Relaxed point defects in AgMg2AlTe4 (I-42m)

Each is one defect in a periodic cell, named by the atoms that it adds and removes. Nearby atoms may have rearranged, and its site needn't be the most stable one. Unless it was free, the lattice is the bulk crystal's, which may come from another functional.

Te in place of one Ag atom (Ag5Al6Mg12Te25, charge +1), loosely relaxed in r2SCAN:
48
Lattice="3.2156 -9.6469 -6.2424 3.2156 9.6469 -6.2424 9.6469 -3.2156 6.2424" pbc="T T T"
Mg 6.325 -3.286 -9.381
Te 8.026 -4.834 -7.802
Te 4.89 -1.516 -7.811
Te 11.339 -1.493 -7.832
Te 4.886 4.854 -7.789
Te 7.923 1.518 -7.742
Ag 3.223 -3.15 -6.251
Ag 9.703 -3.141 -6.278
Al 6.403 -0.018 -6.253
Ag 9.638 3.196 -6.261
Al 6.581 -6.284 -6.187
Te 3.785 -9.086 -5.714
Te 4.92 -4.855 -4.765
Te 11.299 -4.932 -4.805
Te 7.94 -1.548 -4.778
Te 7.991 -7.943 -4.746
Te 4.851 1.485 -4.748
Te 11.27 1.516 -4.738
Te 7.953 4.824 -4.733
Te 14.191 -1.329 -4.635
Te 5.089 7.762 -4.635
Mg 3.239 -0.142 -3.183
Mg 6.42 -9.56 -3.133
Mg 3.286 -6.412 -3.142
Mg 9.657 -6.404 -3.128
Mg 12.766 -3.289 -3.14
Mg 6.456 -3.208 -3.122
Mg 9.602 -0.045 -3.134
Mg 6.41 3.14 -3.134
Mg 12.772 3.193 -3.085
Mg 9.636 6.317 -3.075
Te 1.884 1.869 -1.591
Te 11.185 -8.078 -1.501
Te 8.102 -4.763 -1.515
Te 4.748 -1.724 -1.494
Te 11.14 -1.723 -1.516
Te 8.043 1.59 -1.512
Te 11.128 4.673 -1.448
Al 9.546 -9.556 -0.103
Al 3.275 -3.358 -0.091
Al 9.585 3.143 -0.065
Al 9.627 -3.246 0.002
Ag 12.842 -0.035 -0.035
Ag 6.427 -0.071 0.053
Te 11.115 -4.797 1.524
Te 8.079 -1.779 1.541
Te 11.12 1.621 1.475
Mg 9.515 0.013 3.059

Te in place of one Ag atom (Ag5Al6Mg12Te25, charge +2, atomic moments summing to 0.6 μB), loosely relaxed in r2SCAN:
48
Lattice="3.2156 -9.6469 -6.2424 3.2156 9.6469 -6.2424 9.6469 -3.2156 6.2424" pbc="T T T"
Mg 6.35 -3.282 -9.333
Te 7.984 -4.901 -7.778
Te 4.896 -1.517 -7.798
Te 11.321 -1.528 -7.783
Te 7.927 1.512 -7.782
Te 4.882 4.865 -7.75
Ag 9.64 -3.183 -6.266
Al 6.414 -0.012 -6.259
Al 6.537 -6.326 -6.144
Te 3.544 -9.309 -5.92
Te 4.89 -4.873 -4.752
Te 11.294 -4.904 -4.771
Te 7.942 -1.537 -4.772
Te 7.988 -7.967 -4.74
Te 14.174 -1.339 -4.661
Te 4.88 1.497 -4.744
Te 11.27 1.549 -4.727
Te 7.974 4.835 -4.714
Te 5.082 7.754 -4.662
Mg 3.271 -0.14 -3.2
Mg 6.457 -9.599 -3.104
Mg 3.25 -6.391 -3.109
Mg 9.638 -6.404 -3.117
Mg 12.767 -3.28 -3.095
Mg 6.458 -3.216 -3.136
Mg 9.619 -0.047 -3.138
Mg 6.419 3.147 -3.123
Mg 12.873 3.185 -3.133
Mg 9.633 6.418 -3.124
Te 1.834 1.819 -1.59
Te 11.17 -8.074 -1.502
Te 8.099 -4.754 -1.511
Te 4.78 -1.706 -1.502
Te 11.149 -1.701 -1.507
Te 8.132 1.661 -1.512
Te 11.138 4.68 -1.48
Al 9.521 -9.53 -0.107
Al 3.322 -3.35 -0.097
Ag 6.408 -6.446 -0.047
Ag 12.87 -6.38 -0.02
Al 9.631 -3.233 -0.014
Ag 12.853 -0.052 -0.018
Ag 6.46 -0.018 0.011
Al 9.601 3.158 0.058
Te 11.14 -4.768 1.498
Te 8.101 -1.734 1.512
Te 11.167 1.629 1.505
Mg 9.514 0.038 3.062

Ag in place of one Te atom (Ag7Al6Mg12Te23, charge +3), relaxed in r2SCAN:
48
Lattice="3.2156 -9.6469 -6.2424 3.2156 9.6469 -6.2424 9.6469 -3.2156 6.2424" pbc="T T T"
Ag 5.691 -0.723 -10.129
Mg 6.554 -3.364 -9.289
Te 8.087 -4.962 -7.742
Te 4.807 -1.633 -7.705
Te 11.284 -1.605 -7.707
Te 4.882 4.896 -7.747
Al 6.502 -6.398 -6.257
Ag 9.654 -3.319 -6.174
Al 6.044 -0.39 -5.796
Te 8.055 -7.794 -4.685
Te 5.127 -4.753 -4.73
Te 11.424 -4.845 -4.673
Te 8.06 -1.499 -4.73
Te 14.343 -1.446 -4.724
Te 11.366 1.501 -4.714
Te 4.887 1.597 -4.73
Te 7.939 4.923 -4.743
Te 4.964 7.906 -4.748
Mg 2.919 -5.82 -3.654
Mg 6.976 -9.965 -3.574
Mg 3.216 0.05 -3.054
Mg 6.553 3.167 -3.095
Mg 9.665 6.393 -3.083
Mg 9.77 -6.348 -3.046
Mg 6.539 -3.099 -2.975
Mg 12.72 -3.067 -3.004
Mg 9.644 0.105 -3.04
Te 11.188 -8.142 -1.483
Te 8.23 -4.668 -1.493
Te 4.788 -1.594 -1.45
Te 1.726 1.775 -1.489
Te 11.212 4.771 -1.46
Te 11.131 -1.57 -1.41
Te 8.151 1.714 -1.401
Al 9.571 -9.631 -0.099
Al 3.275 -3.247 -0.119
Ag 0.078 0.091 -0.11
Ag 12.814 0.078 0.029
Al 9.668 -3.152 0.078
Ag 6.463 0.052 0.133
Al 9.7 3.257 0.054
Ag 12.719 -6.595 0.237
Ag 6.858 -6.023 0.425
Te 11.205 -4.693 1.57
Te 8.107 -1.685 1.585
Te 11.205 1.736 1.575
Mg 9.635 -6.384 3.138
Mg 9.659 0.018 3.115

Ag in place of one Te atom (Ag7Al6Mg12Te23, charge -1), relaxed in r2SCAN:
48
Lattice="3.2156 -9.6469 -6.2424 3.2156 9.6469 -6.2424 9.6469 -3.2156 6.2424" pbc="T T T"
Ag 6.492 -0.114 -12.32
Mg 6.413 -3.054 -9.372
Mg 6.543 2.919 -8.972
Te 7.869 -4.842 -7.777
Te 11.402 -1.589 -7.758
Te 4.669 -1.626 -7.711
Te 4.976 4.916 -7.679
Ag 8.006 1.363 -7.386
Al 6.029 0.26 -6.432
Ag 9.518 -3.101 -6.259
Al 6.412 -6.417 -6.238
Al 12.926 -0.111 -6.191
Ag 3.183 -3.411 -6.104
Al 6.465 6.463 -6.109
Te 8.101 -7.955 -4.939
Te 7.77 -1.338 -4.905
Te 8.029 4.764 -4.866
Te 11.26 -4.866 -4.828
Te 11.378 1.482 -4.772
Te 4.866 -5.069 -4.573
Te 14.462 -1.573 -4.604
Te 4.655 1.58 -4.592
Te 5.103 8.093 -4.511
Mg 9.621 -6.429 -3.176
Mg 6.392 -3.133 -3.25
Mg 9.57 -0.02 -3.24
Mg 6.363 3.284 -3.174
Mg 9.637 6.329 -3.187
Mg 12.775 -3.249 -3.141
Mg 12.882 3.138 -3.097
Mg 3.081 -0.023 -3.005
Mg 6.731 -9.155 -2.824
Te 8.193 -4.586 -1.636
Te 8.134 1.744 -1.612
Te 11.12 -8.149 -1.508
Te 4.718 -1.703 -1.509
Te 11.168 -1.599 -1.54
Te 11.236 4.747 -1.495
Te 1.585 1.704 -1.429
Ag 7.098 -7.034 -0.965
Ag 6.561 -0.07 -0.154
Al 9.701 -3.173 -0.016
Ag 12.82 0.108 0.017
Al 9.621 3.255 -0.043
Te 11.144 -4.772 1.515
Te 8.14 -1.7 1.507
Te 11.133 1.784 1.528
Mg 9.643 0.031 3.12

Ag in place of one Te atom (Ag7Al6Mg12Te23, charge -3), loosely relaxed in r2SCAN:
48
Lattice="3.2156 -9.6469 -6.2424 3.2156 9.6469 -6.2424 9.6469 -3.2156 6.2424" pbc="T T T"
Ag 6.385 -0.007 -12.171
Mg 6.386 -3.14 -9.381
Ag 6.68 0.305 -9.024
Te 11.159 -1.4 -7.898
Te 7.945 -4.848 -7.762
Te 5.111 4.728 -7.848
Te 4.786 -1.63 -7.742
Ag 9.053 2.5 -6.697
Al 7.007 0.749 -6.402
Al 12.737 -0.069 -6.262
Al 6.442 -6.38 -6.231
Ag 9.638 -3.115 -6.242
Ag 3.342 3.26 -6.212
Al 6.427 6.345 -6.22
Te 7.98 -7.943 -4.778
Te 11.33 -4.867 -4.795
Te 7.946 -1.46 -4.755
Te 11.252 1.574 -4.8
Te 8.047 4.802 -4.798
Te 4.9 -4.913 -4.697
Te 14.351 -1.378 -4.658
Te 5.032 7.947 -4.664
Te 4.858 1.526 -4.634
Mg 9.613 -6.363 -3.154
Mg 6.53 -3.204 -3.16
Mg 9.667 -0.056 -3.152
Mg 12.917 -3.236 -3.131
Mg 3.202 0.031 -3.054
Mg 12.91 3.087 -3.109
Mg 6.383 3.243 -3.144
Mg 9.568 6.444 -3.12
Mg 6.188 -8.835 -2.671
Mg 4.101 -6.724 -2.56
Te 11.059 -8.168 -1.558
Te 4.744 -1.742 -1.511
Te 11.243 -1.657 -1.475
Te 8.134 1.696 -1.535
Te 11.219 4.753 -1.506
Te 8.12 -4.769 -1.432
Te 1.623 1.694 -1.422
Ag 12.77 -6.56 -0.047
Al 9.689 -3.226 -0.031
Ag 6.437 -0.029 -0.032
Al 9.649 3.23 -0.023
Te 8.141 -1.711 1.519
Te 11.171 1.683 1.47
Te 11.176 -4.761 1.552
Mg 9.65 0.013 3.137

Ag in place of one Te atom (Ag7Al6Mg12Te23, charge +2, atomic moments summing to 0.4 μB), relaxed in r2SCAN:
48
Lattice="3.2156 -9.6469 -6.2424 3.2156 9.6469 -6.2424 9.6469 -3.2156 6.2424" pbc="T T T"
Ag 5.627 -0.791 -10.21
Mg 6.509 -3.33 -9.261
Te 4.911 4.895 -7.756
Te 8.08 -4.939 -7.748
Te 4.83 -1.61 -7.714
Te 11.29 -1.582 -7.726
Al 6.502 -6.391 -6.27
Ag 9.658 -3.302 -6.185
Ag 3.143 -3.314 -6.025
Al 5.684 -0.753 -5.356
Te 8.12 -1.459 -4.761
Te 4.958 7.892 -4.773
Te 8.061 -7.789 -4.693
Te 5.146 -4.772 -4.719
Te 11.415 -4.836 -4.684
Te 14.322 -1.449 -4.729
Te 11.383 1.513 -4.696
Te 4.918 1.653 -4.742
Te 7.954 4.93 -4.726
Mg 2.89 -5.791 -3.711
Mg 6.995 -9.997 -3.638
Mg 6.6 -3.033 -3.051
Mg 3.278 0.098 -3.118
Mg 6.532 3.167 -3.095
Mg 9.677 6.404 -3.078
Mg 9.773 -6.34 -3.043
Mg 12.747 -3.114 -2.965
Mg 9.643 0.083 -3.048
Te 11.203 -8.119 -1.466
Te 8.216 -4.658 -1.499
Te 4.79 -1.601 -1.481
Te 1.737 1.77 -1.506
Te 11.148 -1.574 -1.41
Te 8.155 1.715 -1.408
Te 11.208 4.766 -1.45
Al 9.577 -9.618 -0.098
Al 3.3 -3.241 -0.117
Ag 0.069 0.119 -0.127
Ag 12.838 0.08 0.028
Al 9.675 -3.152 0.068
Ag 6.446 0.043 0.112
Al 9.691 3.248 0.068
Ag 6.876 -6.013 0.442
Te 11.196 -4.677 1.579
Te 8.111 -1.678 1.576
Te 11.209 1.724 1.565
Mg 9.656 0.028 3.121
Mg 9.656 -6.375 3.155

Ag in place of one Te atom (Ag7Al6Mg12Te23, charge -2, atomic moments summing to 0.4 μB), relaxed in r2SCAN:
48
Lattice="3.2156 -9.6469 -6.2424 3.2156 9.6469 -6.2424 9.6469 -3.2156 6.2424" pbc="T T T"
Ag 6.42 -0.072 -12.348
Mg 6.406 -3.012 -9.353
Mg 6.725 2.763 -9.238
Te 11.259 -1.511 -7.866
Te 7.906 -4.817 -7.817
Te 5.062 4.802 -7.753
Te 4.773 -1.524 -7.661
Ag 8.027 1.504 -7.335
Al 6.419 -6.372 -6.3
Ag 9.564 -3.11 -6.253
Al 12.788 -0.084 -6.256
Al 6.267 0.239 -6.237
Ag 3.24 3.331 -6.213
Al 6.423 6.398 -6.123
Te 8.066 -7.929 -4.988
Te 8.033 4.755 -4.856
Te 11.287 -4.861 -4.782
Te 4.861 -4.991 -4.695
Te 7.794 -1.519 -4.717
Te 14.366 -1.537 -4.706
Te 11.334 1.486 -4.711
Te 5.041 8.094 -4.599
Te 4.664 1.545 -4.54
Mg 9.562 -6.431 -3.185
Mg 9.573 -0.062 -3.185
Mg 6.381 3.257 -3.179
Mg 9.572 6.356 -3.16
Mg 6.369 -3.249 -3.129
Mg 12.834 -3.219 -3.108
Mg 12.91 3.069 -3.052
Mg 6.471 -9.034 -2.953
Mg 3.079 -0.038 -2.971
Te 8.234 -4.6 -1.551
Te 8.139 1.733 -1.574
Te 11.072 -8.123 -1.523
Te 4.699 -1.735 -1.477
Te 11.208 -1.599 -1.483
Te 1.569 1.729 -1.451
Te 11.213 4.732 -1.524
Ag 7.231 -7.107 -1.01
Ag 6.537 -0.084 -0.146
Ag 12.818 -6.537 0.028
Al 9.729 -3.161 0.036
Al 9.629 3.262 -0.022
Te 8.126 -1.698 1.536
Te 11.159 1.789 1.535
Te 11.143 -4.79 1.558
Mg 9.616 0.064 3.123

Ag in place of one Te atom (Ag7Al6Mg12Te23, charge -4, atomic moments summing to 0.3 μB), loosely relaxed in r2SCAN:
48
Lattice="3.2156 -9.6469 -6.2424 3.2156 9.6469 -6.2424 9.6469 -3.2156 6.2424" pbc="T T T"
Ag 6.395 -0.001 -12.105
Mg 6.38 -3.127 -9.377
Ag 6.61 0.247 -8.954
Mg 9.329 0.707 -8.827
Mg 7.191 2.917 -8.783
Te 11.202 -1.45 -7.897
Te 5.033 4.81 -7.856
Te 7.935 -4.857 -7.761
Te 4.725 -1.673 -7.78
Ag 9.204 2.693 -6.855
Al 7.342 0.909 -6.585
Al 12.734 -0.078 -6.266
Al 6.428 -6.383 -6.224
Ag 9.619 -3.101 -6.228
Ag 3.38 3.248 -6.184
Al 6.408 6.369 -6.242
Te 7.927 -7.975 -4.758
Te 11.305 -4.881 -4.802
Te 11.266 1.562 -4.779
Te 8.016 4.833 -4.788
Te 4.881 -4.927 -4.689
Te 7.936 -1.516 -4.7
Te 14.356 -1.359 -4.65
Te 4.907 1.492 -4.679
Te 5.047 7.949 -4.646
Mg 9.591 -6.395 -3.167
Mg 9.658 -0.092 -3.163
Mg 6.352 3.227 -3.172
Mg 6.547 -3.253 -3.133
Mg 12.92 -3.238 -3.144
Mg 3.247 0.078 -3.07
Mg 12.874 3.126 -3.105
Mg 9.579 6.437 -3.126
Te 11.058 -8.17 -1.564
Te 4.755 -1.745 -1.525
Te 11.258 -1.656 -1.474
Te 8.134 1.699 -1.55
Te 11.204 4.771 -1.479
Te 8.125 -4.823 -1.39
Te 1.615 1.684 -1.415
Ag 12.744 -6.57 0.004
Al 9.707 -3.228 -0.038
Ag 6.42 -0.005 -0.032
Al 9.636 3.222 -0.019
Te 8.145 -1.709 1.505
Te 11.173 1.674 1.459
Te 11.177 -4.739 1.574
Mg 9.655 0.009 3.135

Ag in place of one Mg atom (Ag7Al6Mg11Te24, charge -1), relaxed in r2SCAN:
48
Lattice="3.2156 -9.6469 -6.2424 3.2156 9.6469 -6.2424 9.6469 -3.2156 6.2424" pbc="T T T"
Mg 6.436 -3.198 -9.364
Mg 9.615 0.028 -9.338
Te 7.971 -4.907 -7.773
Te 4.911 -1.512 -7.756
Te 11.326 -1.527 -7.77
Te 7.962 1.535 -7.736
Te 4.904 4.894 -7.74
Ag 3.237 -3.22 -6.251
Ag 9.647 -3.214 -6.25
Al 6.475 0.008 -6.257
Al 6.393 6.421 -6.256
Al 6.42 -6.394 -6.237
Al 12.871 -0.041 -6.228
Ag 3.229 3.236 -6.241
Ag 9.645 3.186 -6.235
Te 4.903 -4.904 -4.752
Te 14.391 -1.536 -4.75
Te 7.947 -7.949 -4.738
Te 11.331 -4.912 -4.728
Te 7.966 -1.536 -4.715
Te 4.915 1.511 -4.738
Te 11.355 1.517 -4.726
Te 7.957 4.917 -4.742
Te 4.903 7.973 -4.735
Ag 3.213 -6.437 -3.132
Mg 9.637 -6.442 -3.115
Mg 6.409 -3.246 -3.147
Mg 12.886 -3.192 -3.147
Mg 3.226 -0.005 -3.122
Mg 9.663 -0.004 -3.123
Mg 6.439 3.214 -3.143
Mg 12.892 3.186 -3.092
Mg 9.639 6.428 -3.123
Te 11.161 -8.127 -1.503
Te 8.116 -4.746 -1.504
Te 4.74 -1.702 -1.509
Te 11.181 -1.692 -1.498
Te 1.702 1.691 -1.517
Te 8.119 1.682 -1.512
Te 11.164 4.728 -1.521
Ag 12.843 -12.852 -0.011
Al 9.651 -3.222 -0.001
Ag 6.415 -0.001 -0.001
Al 9.642 3.216 0.001
Te 11.173 -4.746 1.511
Te 8.123 -1.691 1.508
Te 11.163 1.696 1.521
Mg 9.643 0.001 3.138

Ag in place of one Al atom (Ag7Al5Mg12Te24, charge -2), relaxed in r2SCAN:
48
Lattice="3.2156 -9.6469 -6.2424 3.2156 9.6469 -6.2424 9.6469 -3.2156 6.2424" pbc="T T T"
Mg 6.347 -3.205 -9.376
Te 4.819 -1.599 -7.853
Te 8.042 1.603 -7.85
Te 11.311 -1.537 -7.778
Te 4.922 4.894 -7.763
Te 7.927 -4.853 -7.747
Ag 6.438 -0.009 -6.253
Al 6.417 -6.382 -6.246
Ag 9.619 -3.195 -6.199
Ag 16.041 -3.233 -6.182
Al 12.823 -0.028 -6.239
Ag 3.279 3.213 -6.177
Al 6.436 6.423 -6.239
Te 7.993 -7.941 -4.804
Te 11.312 -4.933 -4.785
Te 4.905 -4.839 -4.757
Te 14.356 -1.513 -4.709
Te 11.325 1.507 -4.714
Te 7.952 4.892 -4.718
Te 4.916 7.939 -4.723
Te 8.036 -1.598 -4.623
Te 4.84 1.582 -4.619
Mg 6.428 -9.568 -3.144
Mg 3.296 -6.435 -3.136
Mg 9.637 -6.427 -3.137
Mg 12.855 -3.295 -3.129
Mg 6.513 -3.22 -3.107
Mg 9.668 -0.105 -3.102
Mg 3.225 0.075 -3.086
Mg 6.349 3.215 -3.109
Mg 12.872 3.195 -3.124
Mg 9.639 6.428 -3.129
Te 8.139 1.685 -1.563
Te 11.122 -8.153 -1.52
Te 8.17 -4.764 -1.454
Te 4.739 -1.71 -1.514
Te 11.251 -1.702 -1.464
Te 1.633 1.702 -1.451
Te 11.17 4.731 -1.512
Ag 12.828 -6.421 -0.097
Ag 6.464 -0.013 -0.059
Ag 6.425 -6.448 -0.034
Al 9.711 -3.222 0.012
Al 9.625 3.188 -0.018
Te 8.137 -1.703 1.503
Te 11.146 1.66 1.466
Te 11.197 -4.747 1.552
Mg 9.643 0.005 3.126

Ag in place of one Al atom (Ag7Al5Mg12Te24, charge -1, atomic moments summing to 0.7 μB), relaxed in r2SCAN:
48
Lattice="3.2156 -9.6469 -6.2424 3.2156 9.6469 -6.2424 9.6469 -3.2156 6.2424" pbc="T T T"
Mg 6.361 -3.188 -9.394
Te 7.923 -4.852 -7.757
Te 4.799 -1.611 -7.844
Te 11.302 -1.532 -7.771
Te 8.07 1.594 -7.835
Te 4.924 4.874 -7.752
Ag 6.425 -0.007 -6.29
Al 6.419 -6.392 -6.247
Ag 9.594 -3.172 -6.21
Ag 16.046 -3.227 -6.194
Al 12.83 -0.024 -6.246
Ag 3.291 3.186 -6.179
Al 6.432 6.414 -6.231
Te 7.996 -7.939 -4.809
Te 4.897 -4.857 -4.755
Te 11.297 -4.918 -4.791
Te 14.362 -1.515 -4.718
Te 11.336 1.517 -4.724
Te 7.965 4.891 -4.725
Te 4.916 7.949 -4.734
Te 8.001 -1.547 -4.605
Te 4.869 1.532 -4.587
Mg 6.44 -9.576 -3.166
Mg 12.858 -3.283 -3.15
Mg 3.288 -6.454 -3.133
Mg 9.635 -6.436 -3.138
Mg 6.454 -3.229 -3.093
Mg 3.191 0.025 -3.057
Mg 9.696 -0.045 -3.083
Mg 6.395 3.237 -3.095
Mg 12.875 3.193 -3.116
Mg 9.64 6.431 -3.125
Te 11.127 -8.149 -1.522
Te 8.167 -4.744 -1.485
Te 4.734 -1.71 -1.497
Te 11.25 -1.708 -1.47
Te 1.638 1.706 -1.463
Te 8.135 1.684 -1.543
Te 11.176 4.736 -1.513
Ag 12.821 -6.437 -0.073
Ag 6.45 -6.433 -0.036
Al 9.697 -3.221 0.015
Ag 6.463 -0.016 -0.048
Al 9.637 3.199 -0.028
Te 11.19 -4.756 1.542
Te 8.133 -1.701 1.501
Te 11.159 1.653 1.47
Mg 9.634 -0.001 3.125

Mg in place of one Te atom (Ag6Al6Mg13Te23, charge +2), relaxed in r2SCAN:
48
Lattice="3.2156 -9.6469 -6.2424 3.2156 9.6469 -6.2424 9.6469 -3.2156 6.2424" pbc="T T T"
Mg 6.384 -3.249 -9.354
Te 7.94 -4.895 -7.759
Te 11.268 -1.637 -7.813
Te 4.979 -1.446 -7.78
Te 4.827 4.796 -7.801
Al 6.404 -6.442 -6.32
Ag 3.279 -3.142 -6.268
Al 6.496 0.094 -6.272
Mg 8.341 2.089 -6.348
Ag 9.601 -3.263 -6.194
Ag 3.211 3.182 -6.128
Te 14.297 -1.604 -4.859
Te 4.95 -4.882 -4.776
Te 11.354 -4.909 -4.763
Te 7.932 -1.553 -4.754
Te 11.21 1.402 -4.821
Te 7.87 4.759 -4.817
Te 4.838 7.846 -4.842
Te 7.956 -7.876 -4.745
Te 4.849 1.455 -4.689
Mg 6.782 -10.013 -3.609
Mg 2.89 -6.138 -3.585
Mg 12.796 3.157 -3.189
Mg 9.658 6.333 -3.158
Mg 9.726 -6.442 -3.143
Mg 6.384 -3.156 -3.136
Mg 12.838 -3.241 -3.111
Mg 3.135 -0.052 -3.116
Mg 9.559 -0.112 -3.05
Mg 6.321 3.115 -3.046
Te 8.225 -4.628 -1.648
Te 11.15 4.658 -1.552
Te 11.183 -8.114 -1.494
Te 4.714 -1.692 -1.49
Te 11.24 -1.651 -1.494
Te 8.09 1.65 -1.503
Te 1.644 1.671 -1.522
Al 9.608 -9.7 -0.157
Al 3.162 -3.279 -0.141
Al 9.697 -3.158 -0.022
Ag 6.396 0.005 0.042
Al 9.628 3.167 0
Ag 7.134 -5.799 0.503
Te 11.127 -4.788 1.473
Te 8.08 -1.73 1.49
Te 11.143 1.666 1.522
Mg 9.604 -0.027 3.103
Ag 9.619 -3.269 6.133

Mg in place of one Te atom (Ag6Al6Mg13Te23, charge +4), relaxed in r2SCAN:
48
Lattice="3.2156 -9.6469 -6.2424 3.2156 9.6469 -6.2424 9.6469 -3.2156 6.2424" pbc="T T T"
Mg 6.721 -3.334 -9.146
Te 4.924 -1.506 -7.881
Te 4.949 4.85 -7.753
Te 8.168 -5.017 -7.668
Te 11.31 -1.544 -7.697
Ag 3.321 -9.504 -6.259
Al 6.499 -6.377 -6.193
Ag 9.718 -3.267 -6.191
Ag 3.235 -3.122 -6.16
Ag 3.204 3.364 -6.183
Al 6.067 -0.358 -5.853
Te 5.074 -4.709 -4.752
Mg 14.558 -4.719 -4.765
Te 4.871 7.932 -4.751
Te 11.543 -4.825 -4.697
Te 14.359 -1.563 -4.705
Te 8.016 -1.545 -4.738
Te 11.37 1.517 -4.703
Te 4.863 1.576 -4.734
Te 7.968 4.955 -4.701
Te 8.023 -7.714 -4.549
Mg 7.016 -10.009 -3.649
Mg 3.033 -5.997 -3.576
Mg 6.553 3.15 -3.151
Mg 9.621 0.078 -3.101
Mg 9.849 -6.322 -2.971
Mg 3.22 0.041 -3.015
Mg 9.675 6.458 -3.047
Mg 6.495 -3.117 -2.944
Mg 12.711 -2.943 -2.871
Te 8.271 -4.617 -1.483
Te 1.744 1.799 -1.465
Te 11.208 4.701 -1.479
Te 11.255 -8.084 -1.392
Te 4.771 -1.594 -1.383
Te 8.008 1.564 -1.419
Te 11.095 -1.472 -1.332
Al 3.248 -3.244 -0.064
Al 9.574 3.113 -0.11
Al 9.629 -9.613 -0.046
Al 9.66 -3.108 0.133
Ag 6.31 0.033 0.329
Ag 6.884 -5.985 0.42
Te 11.223 -4.662 1.569
Te 11.243 1.88 1.574
Te 8.136 -1.621 1.659
Mg 9.74 -6.437 3.107
Mg 9.688 0.102 3.18

Mg in place of one Te atom (Ag6Al6Mg13Te23, charge -2, atomic moments summing to 0.7 μB), loosely relaxed in r2SCAN:
48
Lattice="3.2156 -9.6469 -6.2424 3.2156 9.6469 -6.2424 9.6469 -3.2156 6.2424" pbc="T T T"
Ag 6.417 0.014 -12.181
Mg 6.458 -3.125 -9.316
Mg 6.778 0.369 -8.984
Te 11.353 -1.528 -7.886
Te 8.019 -4.833 -7.759
Te 4.887 4.926 -7.837
Te 4.968 -1.424 -7.635
Ag 8.226 1.839 -7.323
Al 6.483 -6.361 -6.256
Al 12.784 0 -6.261
Ag 9.672 -3.079 -6.234
Ag 3.35 3.249 -6.179
Al 6.415 6.342 -6.194
Al 6.727 0.314 -6.004
Te 11.144 1.595 -4.942
Te 8.039 4.679 -4.935
Te 8.099 -7.869 -4.836
Te 4.977 -4.765 -4.817
Te 11.416 -4.804 -4.741
Te 14.459 -1.317 -4.595
Te 5.074 8.045 -4.574
Te 7.978 -1.602 -4.539
Te 4.799 1.504 -4.509
Mg 12.745 3.141 -3.226
Mg 9.585 6.314 -3.24
Mg 9.678 -6.305 -3.129
Mg 12.94 -3.137 -3.081
Mg 9.738 0.007 -3.148
Mg 6.461 3.249 -3.145
Mg 6.507 -3.301 -2.974
Mg 3.139 -0.032 -2.964
Mg 6.532 -9.153 -2.88
Mg 3.654 -6.32 -2.888
Te 11.143 -8.116 -1.562
Te 4.739 -1.739 -1.456
Te 8.201 1.729 -1.513
Te 11.239 4.807 -1.486
Te 8.125 -4.853 -1.354
Te 11.244 -1.639 -1.448
Te 1.632 1.718 -1.393
Ag 6.511 -0.032 -0.056
Ag 12.773 -6.425 -0.036
Al 9.676 -3.227 -0.037
Al 9.705 3.27 0.004
Te 11.165 -4.742 1.548
Te 8.154 -1.714 1.515
Te 11.224 1.741 1.539
Mg 9.667 0.012 3.126

Mg in place of one Te atom (Ag6Al6Mg13Te23, charge -4), relaxed in r2SCAN:
48
Lattice="3.2156 -9.6469 -6.2424 3.2156 9.6469 -6.2424 9.6469 -3.2156 6.2424" pbc="T T T"
Ag 6.471 0.075 -11.983
Mg 6.488 -3.07 -9.32
Mg 6.888 0.499 -9.021
Te 11.407 -1.639 -7.885
Te 8.004 -4.849 -7.759
Te 4.782 4.998 -7.805
Te 4.94 -1.448 -7.676
Ag 8.365 2.017 -7.458
Al 6.454 -6.386 -6.256
Ag 9.652 -3.08 -6.221
Al 12.663 0.027 -6.218
Al 6.858 0.453 -6.215
Ag 3.366 3.248 -6.13
Al 6.457 6.25 -6.136
Te 8.061 -7.924 -4.857
Te 4.923 -4.801 -4.851
Te 11.048 1.716 -4.902
Te 8.161 4.545 -4.931
Te 11.399 -4.812 -4.714
Te 7.978 -1.553 -4.574
Te 14.389 -1.237 -4.618
Te 5.148 7.996 -4.58
Te 4.838 1.495 -4.513
Mg 9.632 -6.353 -3.164
Mg 12.69 3.191 -3.187
Mg 9.614 6.231 -3.223
Mg 6.506 -3.314 -3.071
Mg 12.995 -3.118 -3.101
Mg 9.733 0.022 -3.145
Mg 6.482 3.242 -3.135
Mg 3.167 -0.048 -2.997
Mg 3.528 -6.264 -2.771
Mg 6.569 -9.246 -2.728
Te 11.07 -8.133 -1.576
Te 4.741 -1.809 -1.5
Te 11.272 -1.621 -1.458
Te 8.198 1.712 -1.457
Te 8.117 -4.85 -1.4
Te 1.612 1.674 -1.403
Te 11.258 4.835 -1.373
Ag 12.787 -6.421 -0.169
Al 9.688 -3.232 -0.084
Ag 6.462 -0.084 -0.078
Al 9.702 3.266 0.051
Te 11.149 -4.759 1.52
Te 8.151 -1.747 1.503
Te 11.208 1.732 1.591
Mg 9.626 -0.005 3.154
